Relaxed point defects in Mn2RuGe (I-4m2)

Each is one defect in a periodic cell, named by the atoms that it adds and removes. Nearby atoms may have rearranged, and its site needn't be the most stable one. Unless it was free, the lattice is the bulk crystal's, which may come from another functional.

One Mn vacancy (Ge16Mn31Ru16, net moment 1.2 μB), relaxed in r2SCAN:
63
Lattice="0 7.6246 7.498 7.6246 0 7.498 15.2493 15.2493 14.9961" pbc="T T T"
Mn 1.907 1.879 3.712
Ru 3.812 3.812 3.749
Ge 3.805 1.907 5.614
Ru 5.659 1.965 7.498
Mn 3.812 3.812 7.498
Ru 1.965 5.659 7.498
Ru 5.72 5.72 7.498
Mn 3.826 7.625 7.51
Mn 7.625 7.625 7.498
Ge 1.839 7.625 9.229
Mn 7.625 1.898 9.296
Ge 9.531 3.819 9.382
Mn 3.828 5.724 9.385
Mn 7.625 5.724 9.387
Ge 5.726 7.625 9.387
Ge 9.523 7.625 9.387
Mn 3.828 9.526 9.385
Mn 7.625 9.525 9.387
Ru 3.822 7.625 11.242
Ru 11.428 7.625 11.242
Ru 11.437 11.437 11.247
Mn 9.504 5.717 11.284
Ru 7.625 7.625 11.303
Mn 5.745 9.532 11.284
Mn 9.504 9.532 11.284
Ge 11.444 5.718 13.112
Ge 11.444 9.531 13.112
Mn 5.724 11.452 13.109
Mn 9.526 11.452 13.109
Mn 9.523 7.625 13.198
Ge 7.625 9.463 13.265
Ru 13.344 9.53 14.996
Ru 9.59 9.59 14.996
Mn 11.437 11.437 14.996
Mn 7.625 11.45 14.984
Ru 9.53 13.344 14.996
Ru 13.284 13.284 14.996
Mn 11.423 15.249 15.008
Ge 13.41 15.249 16.727
Mn 15.249 13.351 16.794
Ge 13.343 11.43 16.88
Ge 17.156 11.43 16.88
Mn 11.421 13.348 16.883
Mn 11.421 17.15 16.883
Mn 13.342 13.37 18.709
Mn 17.157 13.37 18.709
Ru 15.249 15.249 18.689
Mn 13.342 17.129 18.709
Ru 15.249 11.446 18.75
Ru 15.249 19.052 18.75
Ge 19.054 13.343 20.61
Ge 15.249 13.351 20.605
Mn 13.349 15.249 20.605
Mn 17.15 15.249 20.605
Ge 15.249 17.147 20.605
Mn 13.348 19.046 20.607
Mn 17.15 19.046 20.607
Mn 20.976 15.249 20.696
Ge 15.249 21.035 20.763
Ru 17.154 17.154 22.494
Mn 15.249 19.048 22.482
Ge 20.967 19.069 24.378
Mn 20.994 20.967 26.28

One Ru vacancy (Ge16Mn32Ru15, net moment 0.8 μB), relaxed in r2SCAN:
63
Lattice="0 7.6246 7.498 7.6246 0 7.498 15.2493 15.2493 14.9961" pbc="T T T"
Ru 3.812 3.812 3.749
Mn 5.714 0 5.62
Mn 1.909 3.813 5.625
Mn 5.715 3.811 5.625
Ge 3.818 5.717 5.622
Ru 5.727 1.918 7.494
Mn 3.812 3.812 7.498
Mn 7.625 3.812 7.505
Ru 5.707 5.727 7.502
Ge 9.532 3.806 9.374
Mn 3.813 5.715 9.371
Mn 7.625 5.714 9.376
Ge 1.919 7.625 9.37
Ge 5.72 7.625 9.377
Ge 9.529 7.625 9.377
Mn 9.534 5.715 11.247
Ru 7.625 7.625 11.247
Mn 5.715 9.534 11.247
Mn 9.534 9.534 11.247
Ru 11.437 11.437 11.247
Ge 7.625 5.72 13.118
Mn 9.535 7.625 13.119
Ge 7.625 9.529 13.118
Ge 11.443 9.532 13.12
Mn 9.534 11.436 13.123
Mn 13.34 11.438 13.123
Ge 7.625 13.33 13.124
Ge 11.431 13.342 13.12
Mn 11.437 7.625 14.989
Ru 9.523 9.542 14.992
Ru 13.331 9.523 15
Mn 11.437 11.437 14.996
Mn 15.249 11.437 15.003
Ru 13.351 13.331 14.992
Ru 9.542 13.351 15
Mn 15.249 15.249 15.001
Mn 11.438 9.534 16.87
Mn 15.249 9.535 16.874
Ge 13.342 11.443 16.872
Ge 17.157 11.443 16.872
Mn 11.436 13.34 16.87
Mn 15.249 13.423 16.887
Ge 13.33 15.249 16.868
Mn 15.249 17.076 16.887
Ru 15.249 11.471 18.729
Mn 13.357 13.357 18.745
Mn 17.141 13.357 18.745
Mn 13.357 17.141 18.745
Mn 17.141 17.141 18.745
Ru 15.249 19.027 18.729
Ru 11.471 15.249 18.761
Ru 19.027 15.249 18.761
Mn 13.423 15.249 20.603
Mn 17.076 15.249 20.603
Ge 15.249 17.169 20.622
Ge 19.056 17.157 20.618
Mn 15.249 15.249 22.489
Mn 19.062 15.249 22.488
Ru 17.167 17.147 22.498
Ru 17.147 20.956 22.49
Mn 19.061 17.159 24.368
Ge 20.966 19.056 24.37
Mn 20.964 20.964 26.243

One Ge vacancy (Ge15Mn32Ru16, net moment 3.5 μB), relaxed in r2SCAN:
63
Lattice="0 7.6246 7.498 7.6246 0 7.498 15.2493 15.2493 14.9961" pbc="T T T"
Ru 3.779 3.802 3.756
Mn 5.711 3.82 5.624
Ge 3.812 5.718 5.624
Ru 5.708 1.906 7.486
Mn 3.827 3.83 7.493
Ru 5.729 5.752 7.492
Mn 3.797 7.607 7.493
Mn 7.625 1.906 9.348
Mn 7.625 5.76 9.34
Ge 5.721 3.82 9.357
Mn 3.812 5.718 9.373
Ge 1.903 7.617 9.357
Ge 5.711 7.628 9.388
Ge 9.538 7.628 9.388
Mn 3.771 9.531 9.405
Mn 7.625 9.531 9.397
Ru 7.625 3.888 11.187
Mn 9.549 5.734 11.252
Ru 7.625 7.614 11.259
Mn 5.707 9.531 11.26
Mn 9.543 9.531 11.26
Ru 7.625 11.448 11.259
Mn 9.538 7.617 13.122
Ge 7.625 9.531 13.122
Ge 11.489 9.531 13.111
Mn 9.538 11.444 13.122
Ge 11.437 13.343 13.122
Mn 7.625 7.613 14.983
Ru 9.542 9.531 14.984
Mn 7.625 11.449 14.983
Mn 11.422 11.455 14.991
Ru 13.354 13.31 14.99
Ru 9.52 13.376 14.99
Mn 11.452 15.231 14.991
Ru 13.268 9.531 15.056
Mn 15.249 13.302 16.838
Ge 9.528 11.444 16.855
Ge 13.336 11.434 16.886
Ge 17.163 11.434 16.886
Mn 11.437 13.343 16.871
Ge 13.346 15.242 16.855
Mn 11.478 17.155 16.903
Ru 15.249 15.174 18.685
Mn 13.325 13.328 18.75
Mn 17.173 13.328 18.75
Ru 11.47 15.26 18.752
Ru 19.028 15.26 18.752
Mn 13.479 17.155 18.789
Mn 17.019 17.155 18.789
Ru 11.47 19.051 18.752
Ge 15.249 13.395 20.63
Mn 20.96 15.242 20.62
Mn 13.414 15.32 20.62
Mn 17.084 15.32 20.62
Ge 19.01 17.155 20.609
Mn 13.414 18.99 20.62
Mn 17.084 18.99 20.62
Ge 15.249 20.916 20.63
Mn 15.249 15.386 22.451
Mn 15.249 18.925 22.451
Ru 17.145 20.935 22.488
Ru 17.231 17.155 22.554
Mn 20.95 20.983 26.248
